Relaxed structures: F-43m AlAs(100) on Pnnm Bi2O2S(110)

6 cells of AlAs(100) on 2 of Bi2O2S(110), with [011] along [001]; the film is strained by +4.3% and −4.3% in the plane and +0.1% along its normal. The learned potential PET-MAD placed the film on the substrate, for up to three pairs of terminations. DFT then relaxed up to 6 Å on each side of the interface, with the rest of the substrate held and the rest of the film rigid, and the same atoms of each slab alone.

The interface (42 Al, 42 As, 48 Bi, 48 O and 24 S atoms), relaxed in r2SCAN+rVV10:
204
Lattice="-7.6712 0 0 -3.8356 -12.5341 0 0 0 53.76" pbc="T T F"
Bi -7.821 -11.129 6.525
Bi -3.985 -11.129 6.525
O -9.592 -9.781 6.603
O -5.757 -9.781 6.603
Bi -5.783 -4.81 6.815
Bi -1.947 -4.81 6.815
O -7.676 -3.582 7.006
O -3.841 -3.582 7.006
S -5.693 -0.306 7.742
S -1.858 -0.306 7.742
S -7.66 -6.666 7.864
S -3.824 -6.666 7.864
O -7.678 -10.168 8.45
O -3.842 -10.168 8.45
Bi -9.613 -8.892 8.563
Bi -5.778 -8.892 8.563
O -5.757 -3.961 8.798
O -1.921 -3.961 8.798
Bi -7.686 -2.794 9.076
Bi -3.85 -2.794 9.076
Bi -7.692 -11.896 10.012
Bi -3.857 -11.896 10.012
O -9.588 -10.595 10.341
O -5.752 -10.595 10.341
Bi -5.758 -5.724 10.466
Bi -1.923 -5.724 10.466
O -7.673 -4.405 10.684
O -3.838 -4.405 10.684
S -7.671 -7.753 11.438
S -3.836 -7.753 11.438
S -5.753 -1.486 11.438
S -1.918 -1.486 11.438
O -7.671 -11.126 12.143
O -3.836 -11.126 12.143
Bi -9.589 -9.878 12.452
Bi -5.753 -9.878 12.452
O -5.753 -4.997 12.568
O -1.918 -4.997 12.568
Bi -7.671 -3.805 13.05
Bi -3.836 -3.805 13.05
Bi -7.671 -0.362 13.507
Bi -3.836 -0.362 13.507
O -9.589 -11.704 13.99
O -5.753 -11.704 13.99
Bi -9.589 -6.824 14.105
Bi -5.753 -6.824 14.105
O -7.671 -5.575 14.415
O -3.836 -5.575 14.415
S -7.671 -8.948 15.119
S -3.836 -8.948 15.119
S -5.753 -2.681 15.119
S -1.918 -2.681 15.119
O -7.671 -12.321 15.824
O -3.836 -12.321 15.824
Bi -9.589 -11.073 16.134
Bi -5.753 -11.073 16.134
O -5.753 -6.192 16.249
O -1.918 -6.192 16.249
Bi -7.671 -5 16.732
Bi -3.836 -5 16.732
Bi -7.671 -1.558 17.188
Bi -3.836 -1.558 17.188
O -5.753 -0.366 17.671
O -1.918 -0.366 17.671
Bi -9.589 -8.019 17.786
Bi -5.753 -8.019 17.786
O -7.671 -6.771 18.096
O -3.836 -6.771 18.096
S -7.671 -10.144 18.801
S -3.836 -10.144 18.801
S -5.753 -3.877 18.801
S -1.918 -3.877 18.801
O -7.671 -0.983 19.505
O -3.836 -0.983 19.505
Bi -9.589 -12.268 19.815
Bi -5.753 -12.268 19.815
O -9.589 -7.388 19.93
O -5.753 -7.388 19.93
Bi -7.671 -6.196 20.413
Bi -3.836 -6.196 20.413
Bi -7.671 -2.753 20.87
Bi -3.836 -2.753 20.87
O -5.753 -1.561 21.352
O -1.918 -1.561 21.352
Bi -9.589 -9.214 21.468
Bi -5.753 -9.214 21.468
O -7.671 -7.966 21.777
O -3.836 -7.966 21.777
S -7.691 -11.351 22.404
S -3.838 -11.331 22.373
S -5.798 -5.062 22.543
S -1.862 -5.172 22.567
O -7.673 -2.206 23.161
O -3.802 -2.184 23.337
O -9.605 -8.467 23.533
Bi -5.694 -0.929 23.534
Bi -1.902 -0.863 23.469
O -5.741 -8.5 23.598
Bi -7.773 -7.271 23.937
Bi -3.789 -7.315 23.979
Bi -7.627 -3.842 24.54
Bi -3.768 -3.695 25.048
Bi -5.767 -10.238 25.195
O -5.835 -2.706 25.193
O -1.749 -2.623 25.185
Bi -9.57 -10.365 25.276
O -7.74 -9.006 25.412
O -3.82 -9.04 25.43
S -11.462 -12.438 25.914
S -7.782 -12.416 25.872
S -9.499 -6.406 26.19
S -5.59 -6.161 26.983
O -3.744 -2.855 27.007
Bi -1.89 -1.395 27.128
O -5.82 -9.524 27.197
Bi -5.625 -1.693 27.405
O -9.413 -9.914 27.463
Bi -7.865 -8.015 27.481
Bi -4.102 -8.357 27.654
O -7.752 -2.541 27.875
Al -9.26 -10.457 29.133
Al -5.573 -5.819 29.243
Al -8.204 -2.521 29.575
As -1.273 -0.157 29.953
As -5.174 -0.112 29.988
As -9.23 -8.27 30.143
As -5.398 -8.058 30.18
As -1.445 -4.604 30.163
As -5.399 -3.683 30.165
Al -3.191 -0.065 31.476
Al -7.117 -0.008 31.544
Al -3.346 -4.096 31.579
Al -7.327 -8.359 31.668
Al -3.457 -8.25 31.681
Al -7.271 -4.238 31.728
As -7.16 -10.499 32.895
As -3.364 -10.426 32.914
As -3.392 -6.179 32.995
As -7.173 -2.063 32.993
As -3.332 -2.048 32.963
As -7.196 -6.31 33.054
Al -9.094 -10.439 34.413
Al -5.267 -10.439 34.439
Al -5.27 -6.261 34.502
Al -9.142 -6.244 34.48
Al -5.248 -2.074 34.455
Al -1.423 -2.061 34.461
As -9.096 -12.52 35.803
As -5.26 -12.52 35.803
As -9.096 -8.342 35.803
As -5.26 -8.342 35.803
As -5.26 -4.164 35.803
As -1.425 -4.164 35.803
Al -11.013 -12.52 37.289
Al -7.178 -12.52 37.289
Al -7.178 -8.342 37.289
Al -3.342 -8.342 37.289
Al -7.178 -4.164 37.289
Al -3.342 -4.164 37.289
As -7.178 -10.431 38.639
As -3.343 -10.431 38.639
As -7.178 -6.253 38.639
As -3.343 -6.253 38.639
As -7.178 -2.075 38.639
As -3.343 -2.075 38.639
Al -9.096 -10.431 40.124
Al -5.26 -10.431 40.124
Al -9.096 -6.253 40.124
Al -5.26 -6.253 40.124
Al -5.26 -2.075 40.124
Al -1.424 -2.075 40.124
As -9.096 -12.52 41.474
As -5.26 -12.52 41.474
As -9.096 -8.342 41.474
As -5.26 -8.342 41.474
As -5.26 -4.164 41.474
As -1.425 -4.164 41.474
Al -11.013 -12.52 42.959
Al -7.178 -12.52 42.959
Al -7.178 -8.342 42.959
Al -3.342 -8.342 42.959
Al -7.178 -4.164 42.959
Al -3.342 -4.164 42.959
As -7.177 -10.445 44.299
As -3.343 -10.417 44.298
As -3.342 -6.266 44.299
As -7.178 -6.239 44.298
As -7.177 -2.088 44.299
As -3.343 -2.061 44.298
Al -9.097 -10.426 45.812
Al -5.261 -10.424 45.811
Al -9.096 -6.246 45.811
Al -5.261 -6.248 45.812
Al -5.261 -2.068 45.811
Al -1.426 -2.07 45.812
As -9.453 -12.514 47.227
Al -7.176 -12.516 47.187
As -4.899 -12.515 47.232
As -8.735 -8.337 47.232
As -5.618 -8.336 47.227
Al -3.341 -8.338 47.187
Al -7.176 -4.16 47.187
As -4.899 -4.159 47.232
As -1.782 -4.158 47.227

The strained slab of F-43m AlAs(100) alone (42 Al and 42 As atoms), relaxed in r2SCAN+rVV10:
84
Lattice="-7.6712 0 0 -3.8356 -12.5341 0 0 0 30.24" pbc="T T F"
As -5.223 -12.339 6.513
As -5.223 -8.544 6.513
As -9.058 -8.16 6.512
As -1.387 -4.364 6.513
As -5.223 -3.981 6.513
As -5.223 -0.185 6.513
Al -9.052 -10.44 6.914
Al -5.216 -6.263 6.9
Al -1.381 -2.085 6.917
Al -10.976 -12.524 8.049
Al -7.14 -12.529 8.049
Al -7.141 -8.344 8.049
Al -3.304 -8.349 8.049
Al -7.14 -4.175 8.049
Al -3.304 -4.17 8.049
As -7.161 -10.437 9.439
As -3.288 -10.437 9.443
As -7.123 -6.26 9.445
As -3.325 -6.259 9.441
As -7.161 -2.082 9.439
As -3.287 -2.082 9.443
Al -9.059 -10.438 10.946
Al -5.224 -10.438 10.919
Al -9.06 -6.26 10.92
Al -5.224 -6.26 10.946
Al -5.224 -2.082 10.919
Al -1.388 -2.082 10.946
As -9.06 -12.527 12.275
As -5.225 -12.527 12.275
As -9.06 -8.349 12.275
As -5.225 -8.349 12.275
As -5.225 -4.171 12.275
As -1.389 -4.171 12.275
Al -10.978 -12.527 13.76
Al -7.142 -12.527 13.76
Al -7.142 -8.349 13.76
Al -3.307 -8.349 13.76
Al -7.142 -4.171 13.76
Al -3.307 -4.171 13.76
As -7.143 -10.438 15.11
As -3.307 -10.438 15.11
As -7.143 -6.26 15.11
As -3.307 -6.26 15.11
As -7.143 -2.082 15.11
As -3.307 -2.082 15.11
Al -9.06 -10.438 16.595
Al -5.224 -10.438 16.595
Al -9.06 -6.26 16.595
Al -5.224 -6.26 16.595
Al -5.224 -2.082 16.595
Al -1.389 -2.082 16.595
As -9.06 -12.527 17.945
As -5.225 -12.527 17.945
As -9.06 -8.349 17.945
As -5.225 -8.349 17.945
As -5.225 -4.171 17.945
As -1.389 -4.171 17.945
Al -10.978 -12.527 19.431
Al -7.142 -12.527 19.431
Al -7.142 -8.349 19.431
Al -3.307 -8.349 19.431
Al -7.142 -4.171 19.431
Al -3.307 -4.171 19.431
As -7.141 -10.451 20.77
As -3.307 -10.424 20.769
As -3.306 -6.273 20.77
As -7.143 -6.246 20.769
As -7.141 -2.095 20.77
As -3.307 -2.068 20.769
Al -9.061 -10.432 22.283
Al -5.225 -10.431 22.282
Al -9.06 -6.253 22.282
Al -5.226 -6.254 22.283
Al -5.225 -2.075 22.282
Al -1.39 -2.076 22.283
As -9.418 -12.521 23.698
Al -7.14 -12.523 23.659
As -4.863 -12.521 23.703
As -8.699 -8.343 23.703
As -5.582 -8.343 23.698
Al -3.305 -8.345 23.659
Al -7.14 -4.167 23.659
As -4.863 -4.165 23.703
As -1.746 -4.165 23.698

The interface (42 Al, 42 As, 48 Bi, 48 O and 24 S atoms), relaxed in r2SCAN+rVV10:
204
Lattice="-7.6712 0 0 -3.8356 -12.5341 0 0 0 57.6" pbc="T T F"
Bi -7.821 -11.129 7.016
Bi -3.985 -11.129 7.016
O -9.592 -9.781 7.093
O -5.757 -9.781 7.093
Bi -5.783 -4.81 7.305
Bi -1.947 -4.81 7.305
O -7.676 -3.582 7.497
O -3.841 -3.582 7.497
S -5.693 -0.306 8.232
S -1.858 -0.306 8.232
S -7.66 -6.666 8.354
S -3.824 -6.666 8.354
O -7.678 -10.168 8.941
O -3.842 -10.168 8.941
Bi -9.613 -8.892 9.054
Bi -5.778 -8.892 9.054
O -5.757 -3.961 9.289
O -1.921 -3.961 9.289
Bi -7.686 -2.794 9.567
Bi -3.85 -2.794 9.567
Bi -7.692 -11.896 10.502
Bi -3.857 -11.896 10.502
O -9.588 -10.595 10.831
O -5.752 -10.595 10.831
Bi -5.758 -5.724 10.957
Bi -1.923 -5.724 10.957
O -7.673 -4.405 11.175
O -3.838 -4.405 11.175
S -7.671 -7.753 11.929
S -3.836 -7.753 11.929
S -5.753 -1.486 11.929
S -1.918 -1.486 11.929
O -7.671 -11.126 12.633
O -3.836 -11.126 12.633
Bi -9.589 -9.878 12.943
Bi -5.753 -9.878 12.943
O -5.753 -4.997 13.058
O -1.918 -4.997 13.058
Bi -7.671 -3.805 13.541
Bi -3.836 -3.805 13.541
Bi -7.671 -0.362 13.998
Bi -3.836 -0.362 13.998
O -9.589 -11.704 14.48
O -5.753 -11.704 14.48
Bi -9.589 -6.824 14.596
Bi -5.753 -6.824 14.596
O -7.671 -5.575 14.905
O -3.836 -5.575 14.905
S -7.671 -8.948 15.61
S -3.836 -8.948 15.61
S -5.753 -2.681 15.61
S -1.918 -2.681 15.61
O -7.671 -12.321 16.315
O -3.836 -12.321 16.315
Bi -9.589 -11.073 16.624
Bi -5.753 -11.073 16.624
O -5.753 -6.192 16.74
O -1.918 -6.192 16.74
Bi -7.671 -5 17.222
Bi -3.836 -5 17.222
Bi -7.671 -1.558 17.679
Bi -3.836 -1.558 17.679
O -5.753 -0.366 18.162
O -1.918 -0.366 18.162
Bi -9.589 -8.019 18.277
Bi -5.753 -8.019 18.277
O -7.671 -6.771 18.587
O -3.836 -6.771 18.587
S -7.671 -10.144 19.291
S -3.836 -10.144 19.291
S -5.753 -3.877 19.291
S -1.918 -3.877 19.291
O -7.671 -0.983 19.996
O -3.836 -0.983 19.996
Bi -9.589 -12.268 20.306
Bi -5.753 -12.268 20.306
O -9.589 -7.388 20.421
O -5.753 -7.388 20.421
Bi -7.671 -6.196 20.904
Bi -3.836 -6.196 20.904
Bi -7.671 -2.753 21.36
Bi -3.836 -2.753 21.36
O -5.753 -1.561 21.843
O -1.918 -1.561 21.843
Bi -9.589 -9.214 21.959
Bi -5.753 -9.214 21.959
O -7.671 -7.966 22.268
O -3.836 -7.966 22.268
S -7.67 -11.348 22.87
S -3.833 -11.334 22.876
S -5.755 -5.194 22.982
S -1.917 -5.196 22.982
O -7.672 -2.15 23.73
O -3.836 -2.141 23.718
Bi -5.739 -0.848 23.943
Bi -1.939 -0.846 23.944
O -9.583 -8.518 24.081
O -5.757 -8.518 24.081
Bi -7.668 -7.214 24.386
Bi -3.831 -7.198 24.39
Bi -7.673 -3.748 25.339
Bi -3.836 -3.786 25.389
O -5.752 -2.611 25.599
O -1.919 -2.606 25.604
Bi -9.586 -10.157 25.868
Bi -5.754 -10.157 25.861
O -7.668 -8.935 25.955
O -3.83 -8.938 25.987
S -7.657 -12.469 26.584
S -3.827 -12.473 26.634
S -5.682 -6.234 26.702
S -1.984 -6.234 26.698
O -7.673 -3.014 27.401
O -3.832 -3.039 27.425
Bi -5.779 -1.776 27.617
Bi -1.924 -1.775 27.62
O -9.526 -9.286 27.819
O -5.807 -9.286 27.81
Bi -3.831 -7.836 27.886
Bi -7.666 -8.011 27.951
As -3.755 -5.077 30.103
As -7.597 -10.139 30.254
As -7.598 -0.588 30.295
Al -5.177 -5.382 31.929
Al -2.337 -5.385 31.93
Al -9.057 -9.669 32.01
Al -6.139 -9.665 32.009
Al -6.149 -1.171 32.026
Al -1.375 -1.172 32.025
As -9.51 -7.5 33.178
As -5.681 -7.497 33.175
As -5.71 -3.318 33.215
As -1.809 -3.319 33.215
As -9.511 -11.683 33.349
As -5.686 -11.682 33.346
Al -7.595 -7.472 34.708
Al -3.761 -7.509 34.704
Al -3.76 -3.302 34.702
Al -7.597 -11.679 34.825
Al -3.763 -11.67 34.814
Al -7.595 -3.337 34.759
As -7.596 -9.551 36.097
As -3.76 -9.563 36.1
As -7.596 -5.418 36.093
As -3.76 -5.406 36.062
As -3.76 -1.254 36.104
As -7.596 -1.248 36.109
Al -9.514 -9.585 37.583
Al -5.678 -9.585 37.583
Al -5.678 -5.407 37.583
Al -1.842 -5.407 37.583
Al -5.678 -1.229 37.583
Al -1.842 -1.229 37.583
As -9.514 -11.674 38.933
As -5.678 -11.674 38.933
As -9.514 -7.496 38.933
As -5.678 -7.496 38.933
As -5.678 -3.318 38.933
As -1.843 -3.318 38.933
Al -7.596 -11.674 40.418
Al -3.76 -11.674 40.418
Al -7.596 -7.496 40.418
Al -3.76 -7.496 40.418
Al -7.596 -3.318 40.418
Al -3.76 -3.318 40.418
As -7.596 -9.585 41.768
As -3.761 -9.585 41.768
As -7.596 -5.407 41.768
As -3.761 -5.407 41.768
As -7.596 -1.229 41.768
As -3.761 -1.229 41.768
Al -9.514 -9.585 43.253
Al -5.678 -9.585 43.253
Al -5.678 -5.407 43.253
Al -1.842 -5.407 43.253
Al -5.678 -1.229 43.253
Al -1.842 -1.229 43.253
As -9.514 -11.674 44.603
As -5.678 -11.674 44.603
As -9.514 -7.496 44.603
As -5.678 -7.496 44.603
As -5.678 -3.318 44.603
As -1.843 -3.318 44.603
Al -7.622 -11.667 46.085
Al -3.735 -11.667 46.082
Al -7.57 -7.489 46.082
Al -3.786 -7.489 46.085
Al -7.622 -3.311 46.085
Al -3.735 -3.311 46.082
As -7.599 -9.576 47.449
As -3.76 -9.581 47.444
As -7.595 -5.403 47.444
As -3.763 -5.398 47.449
As -7.599 -1.22 47.449
As -3.76 -1.225 47.444
Al -5.676 -10.153 48.81
Al -9.518 -9.001 48.816
Al -1.841 -5.975 48.81
Al -5.682 -4.823 48.816
Al -5.676 -1.797 48.81
Al -1.846 -0.645 48.816
As -5.703 -11.664 50.582
As -9.539 -7.486 50.582
As -5.703 -3.308 50.582

The strained slab of F-43m AlAs(100) alone (42 Al and 42 As atoms), relaxed in r2SCAN+rVV10:
84
Lattice="-7.6712 0 0 -3.8356 -12.5341 0 0 0 33.6" pbc="T T F"
As -7.592 -9.631 6.599
As -3.757 -5.454 6.597
As -7.592 -1.276 6.598
Al -9.034 -9.596 8.395
Al -6.151 -9.596 8.396
Al -5.198 -5.418 8.394
Al -2.315 -5.418 8.394
Al -6.151 -1.24 8.395
Al -1.363 -1.241 8.394
As -9.512 -11.685 9.669
As -5.67 -11.685 9.668
As -9.505 -7.506 9.668
As -5.677 -7.506 9.669
As -5.67 -3.329 9.668
As -1.841 -3.329 9.669
Al -7.591 -11.703 11.171
Al -3.755 -11.672 11.177
Al -7.591 -7.494 11.178
Al -3.755 -7.525 11.171
Al -7.591 -3.347 11.171
Al -3.755 -3.316 11.177
As -7.589 -9.6 12.513
As -3.754 -9.597 12.522
As -7.589 -5.419 12.522
As -3.754 -5.422 12.513
As -7.589 -1.244 12.513
As -3.754 -1.241 12.522
Al -9.507 -9.598 14.003
Al -5.671 -9.598 14.003
Al -5.671 -5.42 14.003
Al -1.836 -5.42 14.003
Al -5.671 -1.242 14.003
Al -1.836 -1.242 14.003
As -9.508 -11.687 15.354
As -5.672 -11.687 15.354
As -9.507 -7.508 15.354
As -5.672 -7.508 15.354
As -5.672 -3.33 15.354
As -1.836 -3.33 15.354
Al -7.589 -11.687 16.839
Al -3.754 -11.687 16.839
Al -7.589 -7.509 16.839
Al -3.754 -7.509 16.839
Al -7.589 -3.331 16.839
Al -3.754 -3.331 16.839
As -7.59 -9.598 18.189
As -3.754 -9.598 18.189
As -7.59 -5.42 18.189
As -3.754 -5.42 18.189
As -7.59 -1.242 18.189
As -3.754 -1.242 18.189
Al -9.507 -9.598 19.674
Al -5.671 -9.598 19.674
Al -5.671 -5.42 19.674
Al -1.836 -5.42 19.674
Al -5.671 -1.242 19.674
Al -1.836 -1.242 19.674
As -9.508 -11.687 21.024
As -5.672 -11.687 21.024
As -9.507 -7.508 21.024
As -5.672 -7.508 21.024
As -5.672 -3.33 21.024
As -1.836 -3.33 21.024
Al -7.615 -11.68 22.506
Al -3.728 -11.68 22.503
Al -7.564 -7.502 22.503
Al -3.78 -7.502 22.506
Al -7.615 -3.324 22.506
Al -3.728 -3.324 22.503
As -7.593 -9.589 23.869
As -3.753 -9.593 23.864
As -7.589 -5.415 23.864
As -3.757 -5.41 23.869
As -7.592 -1.232 23.869
As -3.753 -1.237 23.864
Al -5.67 -10.165 25.231
Al -9.511 -9.014 25.236
Al -1.834 -5.987 25.231
Al -5.675 -4.836 25.236
Al -5.67 -1.809 25.231
Al -1.84 -0.658 25.236
As -5.697 -11.677 27.002
As -9.533 -7.499 27.002
As -5.697 -3.321 27.002
